Relaxed structures: P63/mmc GaSe(0001) on R-3c Al2O3(0001)

7 cells of GaSe(0001) on 4 of Al2O3(0001), with [1-540] along [1-210]; the film is strained by −4.5% and −4.5% in the plane and +2.5% along its normal. The learned potential PET-MAD placed the film on the substrate, for up to three pairs of terminations. DFT then relaxed up to 6 Å on each side of the interface, with the rest of the substrate held and the rest of the film rigid, and the same atoms of each slab alone.

The strained slab of P63/mmc GaSe(0001) alone (42 Ga and 42 Se atoms), relaxed in r2SCAN+rVV10:
84
Lattice="9.4981 0 0 -4.7491 8.2256 0 0 0 34.56" pbc="T T F"
Se 0.58 0.834 6.611
Se 3.972 2.009 6.611
Se 7.365 3.184 6.612
Se 1.26 4.36 6.611
Se 4.651 5.535 6.612
Se -1.456 6.709 6.611
Se 1.937 7.885 6.611
Ga 2.615 0.442 7.848
Ga 6.007 1.617 7.848
Ga -0.098 2.792 7.848
Ga 3.293 3.967 7.848
Ga -2.813 5.142 7.848
Ga 0.579 6.317 7.848
Ga 3.972 7.492 7.848
Ga 2.615 0.442 10.279
Ga 6.008 1.617 10.279
Ga -0.098 2.792 10.279
Ga 3.294 3.967 10.279
Ga -2.812 5.142 10.279
Ga 0.58 6.317 10.279
Ga 3.973 7.492 10.279
Se 0.579 0.834 11.513
Se 3.971 2.009 11.513
Se 7.364 3.184 11.513
Se 1.258 4.359 11.513
Se 4.65 5.535 11.513
Se -1.456 6.71 11.513
Se 1.936 7.885 11.513
Se 2.613 0.444 14.833
Se 6.005 1.619 14.833
Se -0.1 2.794 14.833
Se 3.292 3.969 14.833
Se -2.814 5.144 14.833
Se 0.578 6.319 14.833
Se 3.97 7.494 14.833
Ga 0.578 0.835 16.067
Ga 3.971 2.01 16.067
Ga 7.363 3.185 16.067
Ga 1.257 4.36 16.067
Ga 4.649 5.535 16.067
Ga -1.457 6.71 16.067
Ga 1.935 7.885 16.067
Ga 0.577 0.83 18.494
Ga 3.969 2.005 18.494
Ga 7.362 3.18 18.494
Ga 1.256 4.355 18.494
Ga 4.648 5.53 18.494
Ga -1.458 6.705 18.494
Ga 1.934 7.88 18.494
Se 2.612 0.439 19.728
Se 6.005 1.614 19.728
Se -0.101 2.789 19.728
Se 3.291 3.964 19.728
Se -2.815 5.139 19.728
Se 0.577 6.314 19.728
Se 3.969 7.489 19.728
Se 0.571 0.834 23.047
Se 3.964 2.009 23.047
Se 7.356 3.184 23.047
Se 1.25 4.36 23.047
Se 4.642 5.535 23.047
Se -1.464 6.71 23.047
Se 1.928 7.885 23.047
Ga 2.608 0.442 24.281
Ga 6 1.617 24.281
Ga -0.106 2.792 24.281
Ga 3.287 3.967 24.281
Ga -2.819 5.143 24.281
Ga 0.573 6.318 24.281
Ga 3.965 7.493 24.281
Ga 2.606 0.442 26.713
Ga 5.998 1.617 26.713
Ga -0.107 2.792 26.713
Ga 3.285 3.967 26.713
Ga -2.821 5.142 26.713
Ga 0.571 6.317 26.713
Ga 3.963 7.492 26.713
Se 0.572 0.834 27.949
Se 3.964 2.01 27.949
Se 7.356 3.185 27.949
Se 1.25 4.36 27.949
Se 4.642 5.535 27.949
Se -1.464 6.71 27.949
Se 1.929 7.885 27.949
